Relaxed structures: P-421m BaS3(100) on P42/mnm SnO2(110)

3 cells of BaS3(100) on 4 of SnO2(110), with [010] along [1-10]; the film is strained by +2.6% and −2.2% in the plane and +0.4% along its normal. The learned potential PET-MAD placed the film on the substrate, for up to three pairs of terminations. DFT then relaxed up to 6 Å on each side of the interface, with the rest of the substrate held and the rest of the film rigid, and the same atoms of each slab alone.

The interface (18 Ba, 96 O, 54 S and 48 Sn atoms), relaxed in r2SCAN+rVV10:
216
Lattice="0 6.7203 0 -12.8193 0 0 0 0 53.76" pbc="T T F"
O -9.616 0 6.697
O -6.411 0 6.697
O -3.206 0 6.697
O -0.001 0 6.697
O -11.217 2.111 7.87
O -8.012 2.111 7.87
O -4.807 2.111 7.87
O -1.602 2.111 7.87
O -11.218 4.6 7.868
O -8.013 4.6 7.868
O -4.808 4.6 7.868
O -1.603 4.6 7.868
Sn -11.217 6.716 7.863
Sn -8.012 6.716 7.863
Sn -4.808 6.716 7.863
Sn -1.603 6.716 7.863
Sn -9.616 3.356 8.133
Sn -6.411 3.356 8.133
Sn -3.206 3.356 8.133
Sn -0.001 3.356 8.133
O -12.818 6.716 9.31
O -9.613 6.716 9.31
O -6.408 6.716 9.31
O -3.203 6.716 9.31
O -9.615 3.359 10.126
O -6.41 3.359 10.126
O -3.205 3.359 10.126
O 0 3.359 10.126
O -11.217 1.313 11.403
O -8.012 1.313 11.403
O -4.807 1.313 11.403
O -1.602 1.313 11.403
Sn -11.217 3.358 11.446
Sn -8.012 3.358 11.446
Sn -4.808 3.358 11.446
Sn -1.603 3.358 11.446
O -11.217 5.403 11.405
O -8.012 5.403 11.405
O -4.807 5.403 11.405
O -1.603 5.403 11.405
Sn -9.615 6.718 11.357
Sn -6.41 6.718 11.357
Sn -3.205 6.718 11.357
Sn 0 6.718 11.357
O -9.614 3.36 12.703
O -6.41 3.36 12.703
O -3.205 3.36 12.703
O 0 3.36 12.703
O -9.614 0 13.451
O -6.41 0 13.451
O -3.205 0 13.451
O 0 0 13.451
Sn -11.217 0 14.757
Sn -8.012 0 14.757
Sn -4.807 0 14.757
Sn -1.602 0 14.757
O -11.217 2.054 14.757
O -8.012 2.054 14.757
O -4.807 2.054 14.757
O -1.602 2.054 14.757
Sn -9.614 3.36 14.757
Sn -6.41 3.36 14.757
Sn -3.205 3.36 14.757
Sn 0 3.36 14.757
O -11.217 4.666 14.757
O -8.012 4.666 14.757
O -4.807 4.666 14.757
O -1.602 4.666 14.757
O -9.614 0 16.063
O -6.41 0 16.063
O -3.205 0 16.063
O 0 0 16.063
O -9.614 3.36 16.811
O -6.41 3.36 16.811
O -3.205 3.36 16.811
O 0 3.36 16.811
Sn -9.614 0 18.117
Sn -6.41 0 18.117
Sn -3.205 0 18.117
Sn 0 0 18.117
O -11.217 1.306 18.117
O -8.012 1.306 18.117
O -4.807 1.306 18.117
O -1.602 1.306 18.117
Sn -11.217 3.36 18.117
Sn -8.012 3.36 18.117
Sn -4.807 3.36 18.117
Sn -1.602 3.36 18.117
O -11.217 5.414 18.117
O -8.012 5.414 18.117
O -4.807 5.414 18.117
O -1.602 5.414 18.117
O -9.614 3.36 19.423
O -6.41 3.36 19.423
O -3.205 3.36 19.423
O 0 3.36 19.423
O -9.614 0 20.171
O -6.41 0 20.171
O -3.205 0 20.171
O 0 0 20.171
O -11.221 4.667 21.447
Sn -11.234 6.718 21.431
Sn -7.995 6.715 21.432
O -11.219 2.049 21.476
O -8.015 2.046 21.477
O -4.804 2.046 21.479
O -1.6 2.048 21.489
Sn -12.817 3.362 21.488
Sn -9.615 3.364 21.486
Sn -6.411 3.355 21.491
Sn -3.205 3.358 21.485
O -8.006 4.664 21.452
O -4.807 4.666 21.467
O -1.605 4.666 21.467
Sn -4.802 6.715 21.487
Sn -1.606 6.716 21.488
O -9.615 6.676 22.68
O -12.809 6.687 22.791
O -6.416 6.712 22.788
O -3.204 6.709 22.811
O -12.812 3.405 23.537
O -9.623 3.409 23.528
O -6.411 3.369 23.534
O -3.208 3.385 23.536
Sn -9.611 6.705 24.637
O -11.155 1.291 24.715
Sn -12.791 0.006 24.845
O -8.065 1.291 24.771
O -8.059 5.423 24.827
Sn -6.428 6.716 24.842
Sn -3.199 0.003 24.871
O -4.828 1.297 24.89
O -1.576 1.3 24.857
Sn -11.219 3.356 24.895
Sn -8.019 3.361 24.881
Sn -4.802 3.373 24.89
Sn -1.606 3.376 24.87
O -11.165 5.434 24.924
O -4.83 5.439 24.904
O -1.582 5.444 24.939
O -9.614 3.266 26.159
O -3.198 3.347 26.192
O -0.007 3.32 26.169
O -6.421 3.353 26.151
S -7.258 0.39 27.289
S -3.431 0.38 27.405
S -12.338 0.478 27.369
S -10.991 5.976 28.321
Ba -1.429 2.778 28.364
Ba -9.921 2.535 28.541
Ba -5.534 2.758 28.486
S -2.224 5.944 28.612
S -6.33 5.907 28.684
S -11.901 4.712 29.693
S -7.699 4.724 29.681
S -3.354 4.719 29.834
S -12.179 1.39 30.665
S -7.836 1.363 30.68
S -3.569 1.381 30.699
S -8.973 2.583 31.924
S -4.713 2.583 31.938
S -0.463 2.606 31.933
Ba -9.894 5.954 31.941
Ba -5.612 5.968 31.964
Ba -1.338 5.974 31.965
S -12.139 3.814 33.178
S -7.865 3.814 33.178
S -3.592 3.814 33.178
S -11.93 0.45 34.155
S -7.656 0.45 34.155
S -3.383 0.45 34.155
Ba -9.892 2.606 35.391
Ba -5.618 2.606 35.391
Ba -1.345 2.606 35.391
S -10.782 5.965 35.392
S -6.509 5.965 35.392
S -2.236 5.965 35.392
S -11.927 4.758 36.628
S -7.654 4.758 36.628
S -3.381 4.758 36.628
S -12.144 1.4 37.605
S -7.871 1.4 37.605
S -3.598 1.4 37.605
S -9.014 2.607 38.844
S -4.741 2.607 38.844
S -0.468 2.607 38.844
Ba -9.902 5.966 38.839
Ba -5.629 5.966 38.839
Ba -1.355 5.966 38.839
S -12.139 3.814 40.076
S -7.865 3.814 40.076
S -3.592 3.814 40.076
S -11.93 0.45 41.053
S -7.656 0.45 41.053
S -3.383 0.45 41.053
Ba -9.866 2.555 42.316
Ba -5.593 2.555 42.316
Ba -1.319 2.555 42.316
S -10.799 5.928 42.257
S -6.526 5.928 42.257
S -2.253 5.928 42.257
S -11.925 4.708 43.502
S -7.652 4.708 43.502
S -3.379 4.708 43.502
S -12.109 1.441 44.618
S -7.836 1.441 44.618
S -3.563 1.441 44.618
Ba -9.881 5.883 45.58
Ba -5.608 5.883 45.58
Ba -1.335 5.883 45.58
S -8.95 2.706 45.889
S -4.677 2.706 45.889
S -0.404 2.706 45.889
S -12.099 3.981 47.042
S -7.826 3.981 47.042
S -3.553 3.981 47.042

The strained slab of P-421m BaS3(100) alone (18 Ba and 54 S atoms), relaxed in r2SCAN+rVV10:
72
Lattice="0 6.7203 0 -12.8193 0 0 0 0 33.6" pbc="T T F"
S -11.944 0.62 6.884
S -7.671 0.62 6.884
S -3.398 0.62 6.885
S -10.817 6.071 8.049
S -6.544 6.071 8.049
S -2.27 6.071 8.048
Ba -9.902 2.514 8.342
Ba -5.629 2.514 8.342
Ba -1.356 2.514 8.342
S -11.94 4.798 9.31
S -7.666 4.798 9.31
S -3.393 4.798 9.309
S -12.129 1.346 10.411
S -7.856 1.346 10.411
S -3.583 1.346 10.411
Ba -9.903 5.909 11.582
Ba -5.63 5.909 11.582
Ba -1.357 5.908 11.582
S -8.98 2.567 11.658
S -4.707 2.567 11.658
S -0.434 2.567 11.658
S -12.122 3.807 12.864
S -7.849 3.807 12.864
S -3.576 3.807 12.864
S -11.913 0.442 13.841
S -7.64 0.442 13.841
S -3.367 0.442 13.841
Ba -9.875 2.599 15.076
Ba -5.602 2.599 15.076
Ba -1.329 2.599 15.076
S -10.766 5.957 15.077
S -6.493 5.957 15.077
S -2.22 5.957 15.077
S -11.91 4.751 16.314
S -7.637 4.751 16.314
S -3.364 4.751 16.314
S -12.127 1.392 17.291
S -7.854 1.392 17.291
S -3.581 1.392 17.291
S -8.998 2.599 18.53
S -4.724 2.599 18.53
S -0.451 2.599 18.53
Ba -9.885 5.959 18.525
Ba -5.612 5.959 18.525
Ba -1.339 5.959 18.525
S -12.122 3.807 19.762
S -7.849 3.807 19.762
S -3.576 3.807 19.762
S -11.913 0.442 20.739
S -7.64 0.442 20.739
S -3.367 0.442 20.739
S -10.783 5.92 21.943
S -6.51 5.92 21.943
S -2.237 5.92 21.943
Ba -9.849 2.547 22.002
Ba -5.576 2.547 22.002
Ba -1.303 2.547 22.002
S -11.909 4.7 23.188
S -7.636 4.7 23.188
S -3.363 4.7 23.188
S -12.092 1.433 24.303
S -7.819 1.433 24.303
S -3.546 1.433 24.303
Ba -9.865 5.875 25.266
Ba -5.592 5.875 25.266
Ba -1.319 5.875 25.266
S -8.934 2.698 25.574
S -4.66 2.698 25.574
S -0.387 2.698 25.574
S -12.083 3.974 26.728
S -7.81 3.974 26.728
S -3.537 3.974 26.728
